Relaxed structures: amorphous Zr58Ta25Nb17 oxide

A learned potential made each cell by melting and quenching, and DFT then relaxed it at 0 K.

A cell of the glass, with its volume free (Nb6O71Ta8Zr18), relaxed in r2SCAN+rVV10:
103
Lattice="10.9595 0 0 0 10.9595 0 0 0 10.9595" pbc="T T T"
Ta 10.399 5.676 0.059
O 2.908 2.599 0.319
O 1.035 4.339 0.312
Zr 5.321 5.238 0.49
O 3.362 6.292 0.535
Nb 4.49 1.659 0.576
Ta 0.438 9.831 0.622
O 3.858 8.89 0.868
Ta 0.938 2.493 0.954
O 9.58 7.229 0.986
O 1.416 8.25 1.152
Zr 7.95 10.55 1.158
O 1.245 0.438 1.279
O 6.115 0.467 1.338
O 6.778 6.405 1.313
O 7.655 3.715 1.424
O 10.209 2.521 1.74
O 9.897 9.91 1.85
O 4.621 4.151 2.01
O 10.27 5.123 1.979
O 6.771 9.035 2.009
O 3.845 0.814 2.195
Zr 4.915 9.922 2.276
Zr 2.766 7.526 2.574
O 1.816 2.62 2.75
O 2.14 5.69 2.794
Zr 8.975 3.634 3.048
Ta 9.882 6.799 2.982
O 8.204 0.331 3.147
O 4.766 7.817 3.1
Zr 6.736 7.318 3.272
Zr 2.051 0.611 3.368
Zr 3.135 4.114 3.426
O 8.641 8.179 3.397
O 2.946 9.633 3.353
O 8.306 5.671 3.494
O 0.291 8.254 3.505
O 0.226 0.21 4.025
Zr 9.675 9.98 4.023
O 7.348 2.711 4.073
O 5.54 10.439 4.269
O 4.205 2.663 4.529
O 10.169 3.52 4.628
O 10.802 6.149 4.553
Nb 6.963 0.657 4.682
O 4.638 5.3 4.651
O 2.594 7.427 4.704
O 2.828 0.499 5.129
Zr 5.901 3.701 5.186
O 6.835 7.546 5.254
O 2.092 4.391 5.355
Ta 0.774 7.818 5.492
Zr 3.501 9.418 5.451
O 8.169 10.567 5.57
O 9.959 8.596 5.686
Zr 0.116 4.699 5.912
O 6.013 1.697 5.97
O 1.662 9.315 6.193
Zr 3.419 5.82 6.252
Zr 3.743 1.762 6.413
O 9.227 6.064 6.731
O 1.259 6.442 6.722
O 4.098 7.803 6.654
Zr 8.173 7.898 6.658
O 4.316 3.75 6.808
O 6.863 4.348 6.871
O 4.239 10.739 6.924
O 1.802 1.876 7.253
O 10.198 3.749 7.578
O 6.282 9.033 7.637
O 5.004 5.723 7.685
O 10.037 1.025 8.027
O 9.061 9.197 8.013
Zr 8.445 4.951 8.223
O 4.873 1.957 8.324
Nb 0.408 2.362 8.311
O 7.264 6.899 8.295
Ta 5.27 7.531 8.259
Nb 5.584 3.731 8.43
O 7.183 0.379 8.549
O 1.608 4.123 8.646
Zr 5.301 10.731 8.578
O 7.467 2.995 8.711
Nb 8.886 10.73 8.902
O 3.02 6.744 8.952
O 4.172 9.006 9.144
O 4.216 4.466 9.741
O 9.212 6.384 9.652
O 6.885 4.932 9.933
Ta 2.408 5.156 9.947
O 1.616 9.483 9.972
O 0.584 1.901 10.106
O 9.488 4.028 10.228
O 0.921 6.544 10.236
O 5.542 7.15 10.173
O 4.307 0.353 10.309
O 10.139 10.287 10.314
Nb 2.869 8.184 10.361
O 7.71 9.334 10.434
Zr 7.569 7.33 10.535
O 5.832 2.834 10.746
Ta 7.856 3.007 10.678
O 8.363 1.19 10.796

A cell of the glass, with its volume free (Nb5O66Ta7Zr18), relaxed in r2SCAN+rVV10:
96
Lattice="10.7104 0 0 0 10.7104 0 0 0 10.7104" pbc="T T T"
O 2.158 10.376 0.02
O 6.681 2.693 0.211
Zr 6.512 8.787 0.342
Zr 4.052 6.435 0.372
O 2.532 2.853 0.463
O 9.179 4.637 0.59
O 10.646 1.696 0.729
Zr 4.71 2.706 0.89
Ta 0.432 10.616 1.017
Zr 8.306 1.614 1.174
Zr 0.463 3.663 1.19
Ta 1.065 7.031 1.158
O 7.015 10.685 1.226
O 2.179 5.35 1.314
O 8.134 7.813 1.443
Zr 3.35 9.916 1.701
O 4.459 0.888 1.9
Ta 8.692 6.018 1.909
O 2.817 7.891 1.879
O 0.144 8.522 1.979
O 5.36 8.861 2.149
O 9.411 10.619 2.069
O 10.657 5.729 2.192
O 4.519 5.905 2.266
O 1.632 10.601 2.484
O 9.503 2.954 2.574
O 4.445 3.454 2.738
O 7.479 4.874 2.733
O 6.898 2.005 2.766
O 1.447 3.466 3.016
Zr 5.915 0.074 3.086
Ta 9.211 8.966 3.149
Nb 3.082 4.635 3.162
O 9.133 7.043 3.604
Zr 4.343 7.582 3.589
O 7.527 9.637 3.79
O 4.123 9.821 3.932
Ta 7.522 3.332 3.998
O 2.834 6.248 4.043
O 6.2 6.907 4.151
Zr 10.547 3.072 4.332
O 9.88 9.774 4.696
O 8.98 4.447 4.844
O 8.59 1.916 4.859
O 5.948 0.733 5.118
O 0.642 1.512 5.095
O 3.392 3.933 5.126
O 6.155 3.577 5.167
O 0.739 4.778 5.199
O 0.29 7.505 5.412
Nb 9.765 6.084 5.619
O 4.447 7.968 5.628
Zr 7.987 10.695 5.733
Ta 6.318 7.34 5.939
O 3.369 1.276 5.958
O 1.893 9.998 6.04
Zr 4.431 10.036 6.029
O 8.223 7.009 6.077
O 6.464 9.25 6.347
Zr 4.903 2.582 6.419
Nb 2.244 4.76 6.438
O 2.58 6.614 6.516
Nb 0.292 9.094 6.462
Ta 1.55 1.234 6.718
O 5.876 5.883 7.006
O 9.095 9.311 7.019
O 1.26 3.139 7.176
O 10.124 5.612 7.353
O 7.856 0.903 7.473
O 0.108 0.275 7.558
O 3.726 3.789 7.586
O 5.07 0.652 7.677
O 3.531 9.087 7.862
O 0.88 8.217 7.987
O 6.156 3.18 8.067
Nb 2.651 7.286 8.287
O 1.962 5.338 8.45
O 2.374 1.381 8.575
Zr 9.095 10.356 8.809
Zr 5.935 5.163 8.867
O 4.31 6.639 8.882
Zr 6.593 1.501 9.078
O 7.867 5.39 9.06
Zr 2.391 3.383 9.231
Zr 3.65 10.584 9.241
Zr 9.805 5.333 9.347
O 7.243 9.712 9.421
O 0.45 3.847 9.843
O 8.538 1.334 9.887
O 4.725 1.385 10.021
O 4.401 4.462 10.304
O 2.243 7.296 10.254
O 10.276 9.734 10.264
O 10.437 6.824 10.516
O 4.505 9.27 10.575
O 6.024 6.772 10.684

A cell of the glass, with its volume free (Nb5O71Ta9Zr18), relaxed in r2SCAN+rVV10:
103
Lattice="10.9942 0 0 0 10.9942 0 0 0 10.9942" pbc="T T T"
O 1.349 7.711 0.034
Zr 9.367 10.446 0.039
O 9.771 6.486 0.399
O 3.57 4.264 0.591
O 3.658 7.149 0.768
O 7.303 0.024 0.856
O 7.411 7.165 0.853
O 5.684 9.088 0.916
O 1.392 5.383 1.062
Zr 2.72 10.791 1.116
O 5.725 2.502 1.164
Ta 5.534 6.995 1.23
O 9.837 9.038 1.307
Zr 7.709 2.123 1.43
O 3.109 1.919 1.536
O 9.441 1.034 1.607
O 0.886 0.193 1.729
Zr 1.765 7.418 2.044
Ta 8.983 7.45 1.951
O 6.009 5.354 2.159
O 2.612 9.145 2.161
Zr 2.164 3.969 2.27
O 4.498 10.886 2.621
O 10.798 7.061 2.717
Nb 6.339 9.989 2.678
O 7.825 8.9 2.794
Zr 4.769 1.914 2.879
O 8.149 3.37 2.954
O 3.047 6.065 3.003
O 5.282 7.84 2.998
O 6.785 1.001 3.107
Zr 10.771 0.821 3.195
O 1 2.45 3.383
O 8.419 6.151 3.378
O 3.676 3.592 3.499
Ta 7.008 4.907 3.708
O 0.983 4.881 3.99
O 6.024 3.195 4.162
O 8.83 0.24 4.367
Zr 4.029 7.002 4.424
O 1.728 7.843 4.384
O 0.223 10.249 4.462
O 6.07 9.926 4.577
Zr 7.888 2.025 4.737
Zr 10.922 6.573 4.708
O 5.527 5.625 4.776
O 9.67 8.059 4.948
O 4.489 1.508 4.991
O 9.962 2.319 5.098
O 2.68 10.55 5.066
Zr 0.625 3.404 5.27
Zr 4.336 3.827 5.398
Nb 4.558 10.706 5.429
O 7.849 4.113 5.5
Ta 1.389 9.317 5.666
Zr 9.195 9.763 5.679
O 4.083 8.541 5.809
O 10.267 5.043 5.936
O 2.629 2.896 6.011
O 3.22 5.662 5.992
O 6.734 1.296 6.262
O 8.06 6.581 6.587
O 0.952 7.252 6.583
O 10.839 9.871 6.887
Ta 8.625 4.916 7.03
O 7.794 9.319 7.03
O 5.507 3.764 7.086
O 4.822 10.655 7.247
O 1.199 4.241 7.339
Ta 1.998 5.984 7.507
O 2.231 9.55 7.507
O 1.033 1.432 7.724
O 5.509 6.883 7.727
Zr 4.155 8.617 7.827
Nb 5.955 1.905 7.869
O 7.889 2.802 7.851
Ta 2.285 2.749 8.081
O 4.026 1.889 8.312
Zr 7.518 7.858 8.255
O 9.944 4.105 8.476
O 3.413 4.75 8.648
O 7.415 5.309 8.63
Ta 5.539 5.159 8.727
O 2.973 7.221 8.665
O 9.377 7.255 8.716
Zr 0.848 10.589 8.71
O 6.712 0.819 9.204
Nb 9.183 2.613 9.182
O 0.89 5.948 9.234
O 5.619 8.924 9.187
O 10.033 0.897 9.538
O 5.698 3.323 9.535
O 10.651 9.301 9.781
O 2.144 2.743 9.937
O 7.938 9.463 9.946
Nb 10.73 7.28 10.048
O 2.119 10.627 10.172
O 5.312 6.019 10.38
Ta 6.139 10.312 10.393
Zr 2.72 5.853 10.544
Zr 4.139 2.528 10.681
O 4.581 0.387 10.784
O 8.429 3.06 10.77

A cell of the glass, with its volume free (Nb5O66Ta7Zr18), relaxed in r2SCAN+rVV10:
96
Lattice="10.6712 0 0 0 10.6712 0 0 0 10.6712" pbc="T T T"
O 8.326 4.688 0.014
O 7.302 7.611 0.122
O 9.168 10.426 0.21
O 8.267 2.315 0.316
Ta 6.641 3.535 0.307
O 5.669 5.258 0.34
O 0.031 8.519 0.443
O 4.505 10.19 0.533
O 0.788 4.901 0.617
O 5.742 1.886 0.797
O 2.013 10.446 0.819
O 0.254 1.814 0.897
Zr 9.8 3.689 1.23
Zr 2.259 2.067 1.442
O 3.201 3.885 1.368
O 4.826 7.641 1.431
Zr 0.071 10.354 1.502
O 2.084 6.832 1.605
Zr 3.075 8.7 1.785
Nb 5.628 5.978 2.048
Ta 5.367 0.581 2.063
O 6.675 9.785 2.102
Ta 2.119 5.041 2.328
O 6.49 4.044 2.409
O 9.623 5.53 2.352
O 0.989 3.464 2.661
O 3.9 1.658 2.767
O 7.071 6.759 2.838
O 1.064 9.035 2.934
O 9.036 2.942 2.992
O 9.547 0.442 3.062
O 1.443 0.945 3.146
O 4.036 5.611 3.06
O 4.099 9.915 3.067
O 8.909 8.498 3.203
O 6.743 1.305 3.37
Nb 8.02 10.1 3.42
Ta 8.808 6.447 3.716
Zr 10.655 2.162 4.006
O 2.905 7.776 4.005
Ta 7.225 3.198 4.081
O 2.003 5.273 4.274
Zr 3.106 0.485 4.429
O 8.033 4.923 4.468
O 10.544 6.786 4.657
Ta 1.121 8.313 4.707
O 5.502 6.026 5.107
Nb 3.669 6.249 5.053
O 0.03 3.78 5.216
O 5.798 3.3 5.289
O 7.902 10.165 5.28
O 2.665 2.203 5.361
O 4.778 0.131 5.637
O 7.954 7.338 5.563
O 1.886 9.93 5.559
O 8.221 2.661 5.727
O 10.601 1.239 5.846
O 10.294 9.015 5.952
Zr 0.983 5.269 6.239
O 1.838 7.195 6.249
O 4.217 7.639 6.407
O 3.197 4.878 6.461
Ta 8.466 8.825 6.605
Zr 6.13 6.963 6.865
Zr 9.935 2.901 7.022
O 6.483 9.094 6.98
Zr 2.981 2.811 7.142
Zr 6.616 3.106 7.196
Nb 5.555 0.082 7.278
O 9.866 5.158 7.28
Zr 0.503 10.548 7.28
O 4.838 1.977 7.521
O 6.785 5.158 7.5
O 7.179 1.046 7.634
O 1.174 3.577 7.557
O 2.233 0.944 7.979
O 8.003 7.46 8.08
Zr 3.067 7.76 8.144
O 9.338 9.668 8.192
O 10.165 1.325 8.429
O 8.448 3.26 8.353
O 1.635 9.302 8.501
O 4.36 9.917 8.562
Zr 8.506 5.422 8.71
O 5.078 7.334 8.742
O 1.949 6.287 8.764
O 6.111 3.316 9.261
Zr 8.392 0.993 9.44
O 9.848 6.692 9.615
O 7.013 9.966 9.607
Nb 2.866 10.598 9.649
Zr 8.837 8.517 9.988
O 3.043 1.684 10.233
O 3.014 8.388 10.277
Zr 5.638 8.586 10.287
Zr 0.997 6.784 10.46

A cell of the glass, with its volume free (Nb6O71Ta8Zr18), relaxed in r2SCAN+rVV10:
103
Lattice="11.0292 0 0 0 11.0292 0 0 0 11.0292" pbc="T T T"
O 7.346 6.168 0.028
O 10.08 7.316 0.044
O 3.063 2.309 0.466
Nb 1.208 3.163 0.608
O 8.218 3.824 0.952
Nb 5.828 6.389 1.034
O 2.496 10.643 0.989
Zr 0.346 10.943 1.2
O 7.875 9.629 1.262
Nb 3.963 0.769 1.365
O 7.098 1.195 1.448
Nb 6.528 2.982 1.366
Ta 2.639 8.383 1.359
O 10.062 5.417 1.575
O 1.843 6.792 1.814
O 0.813 9.047 1.831
O 0.229 1.894 1.974
O 5.839 4.836 1.968
O 4.283 7.497 1.999
O 1.495 4.114 2.125
Zr 10.868 7.273 2.057
O 6.578 7.654 2.272
O 5.315 10.398 2.342
O 4.927 2.36 2.404
Nb 7.675 10.835 2.612
O 9.485 0.272 2.69
Ta 8.997 4.314 2.704
O 9.505 8.15 3.183
O 3.098 9.16 3.238
O 7.755 2.925 3.293
Ta 5.055 8.784 3.334
O 3.282 0.887 3.352
O 7.998 5.561 3.512
O 10.384 3.689 3.822
O 0.824 11.007 3.751
Ta 10.926 1.588 3.895
Zr 7.892 7.485 4.007
O 7.016 9.389 4.02
O 0.554 6.449 4.096
Nb 4.133 2.553 4.216
Zr 1.315 4.516 4.217
O 6.953 0.692 4.333
O 3.324 4.201 4.26
O 1.382 2.455 4.633
O 5.652 7.258 4.576
O 5.73 3.047 4.941
Zr 2.584 10.639 4.895
O 9.461 1.556 5.168
Ta 7.672 2.364 5.211
O 4.629 9.584 5.217
O 1.232 9.178 5.567
O 3.872 1.305 5.78
O 8.609 6.93 5.788
O 3.126 7.085 5.826
Zr 1.098 7.22 5.949
Zr 6.709 10.431 5.993
O 8.032 3.938 6.211
O 1.127 5.064 6.255
Ta 4.9 7.37 6.325
O 8.644 9.851 6.423
O 1.389 0.449 6.497
O 6.868 1.458 6.698
O 6.577 8.44 6.841
Zr 10.772 10.164 6.914
O 5.643 5.843 6.988
O 10.506 7.974 7.13
Ta 8.385 7.91 7.359
Zr 4.722 1.572 7.583
O 5.599 10.74 7.696
Zr 7.118 4.603 7.812
O 10.318 0.738 8.087
O 1.663 7.1 8.164
O 4.242 8.14 8.193
O 0.462 2.931 8.305
O 5.517 3.386 8.321
Zr 1.216 4.766 8.272
O 7.998 6.401 8.446
Zr 1.509 1.018 8.485
O 3.051 2.617 8.454
O 3.296 5.336 8.493
O 0.876 9.828 8.556
O 3.419 0.223 8.653
O 9.207 8.9 8.875
O 8.512 3.862 9.14
O 10.699 5.82 9.079
Zr 9.77 2.223 9.413
Ta 3.227 7.089 9.413
Zr 0.065 8.053 9.355
Zr 4.863 9.885 9.442
O 6.68 9.261 9.702
Zr 3.958 3.837 9.817
O 8.407 0.973 10.095
O 1.967 4.379 10.339
Zr 8.375 10.061 10.38
O 0.674 1.325 10.522
O 1.762 7.786 10.538
Zr 9.276 5.422 10.55
O 4.427 5.927 10.613
O 10.522 3.628 10.838
O 3.964 8.529 10.751
O 4.956 0.307 10.932
O 5.623 3.158 10.851
O 10.379 9.97 10.906

A cell of the glass, with its volume free (Nb5O66Ta7Zr18), relaxed in r2SCAN+rVV10:
96
Lattice="10.7906 0 0 0 10.7906 0 0 0 10.7906" pbc="T T T"
Zr 8.4 3.609 0.022
O 4.8 7.492 0.221
O 6.879 9.806 0.528
O 0.352 0.239 0.708
Nb 0.427 5.543 0.66
Zr 0.716 2.372 0.795
Nb 9.401 10.536 0.941
Zr 7.226 7.784 1.135
O 6.321 5.771 1.167
O 9.161 8.574 1.203
Ta 3.932 1.558 1.318
O 10.088 3.969 1.38
O 1.869 4.611 1.48
O 3.989 10.526 1.65
Zr 3.995 8.459 1.807
O 8.404 1.067 1.858
O 7.671 3.806 1.894
O 5.08 2.834 2.137
O 2.501 7.329 2.241
O 10.731 6.308 2.408
O 2.409 1.91 2.504
Ta 5.875 4.565 2.6
O 5.903 8.472 2.613
O 10.752 1.964 2.7
O 4.326 5.523 2.933
O 8.228 6.791 2.855
Zr 9.184 4.753 3.111
O 9.775 10.125 3.059
Zr 9.836 8.11 3.211
Zr 2.281 5.579 3.265
Zr 9.092 1.072 3.797
O 0.552 4.258 3.761
Ta 1.305 2.543 4.022
O 3.704 9.037 4.039
O 6.885 4.998 4.112
O 0.828 8.446 4.067
O 2.937 3.801 4.279
O 8.835 3.11 4.371
Zr 5.716 9.409 4.506
O 7.318 0.108 4.675
O 5.43 2.256 4.898
O 0.1 1.284 5.023
O 9.369 5.513 5.042
O 8.882 8.258 5.06
O 2.464 6.482 5.183
Ta 2.268 8.457 5.214
O 5.994 7.735 5.342
Zr 7.596 6.586 5.435
O 2.477 1.875 5.562
Nb 4.064 3.116 5.769
O 4.771 4.824 5.9
Nb 9.107 3.886 6.215
O 2.181 10.079 6.227
O 5.111 10.404 6.218
O 0.178 3.687 6.251
Zr 6.506 1.135 6.357
O 8.337 2.115 6.611
O 0.599 8.117 6.729
Zr 1.162 0.939 6.841
O 3.558 8.07 6.767
O 7.725 5.099 6.937
Zr 3.624 6.064 6.984
Zr 9.528 8.879 6.983
O 10.095 10.788 7.259
O 8.049 7.467 7.371
O 5.159 2.315 7.456
O 2.915 3.777 7.566
Zr 3.739 9.858 7.834
O 7.36 0.171 7.975
O 10.286 5.98 8.096
O 2.94 0.923 8.152
Zr 0.738 4.254 8.162
O 1.966 6.055 8.157
O 0.481 2.073 8.33
O 9.324 3.73 8.324
O 5.082 6.466 8.301
Zr 9.194 1.49 8.551
Nb 8.428 6.042 8.714
Ta 0.94 7.679 8.677
O 9.996 8.408 8.903
O 2.2 9.011 8.944
Zr 3.877 2.596 9.029
O 5.244 9.959 9.098
O 7.09 4.765 9.506
O 7.438 2.054 9.751
Ta 6.65 0.187 9.857
O 7.289 7.184 9.928
O 8.767 10.666 9.926
Ta 5.499 5.918 10.024
O 0.864 4.082 10.127
O 4.434 4.37 10.055
O 5.085 1.411 10.463
O 9.822 2.179 10.478
O 9.329 5.568 10.49
O 0.997 7.027 10.511
O 2.667 2.109 10.754
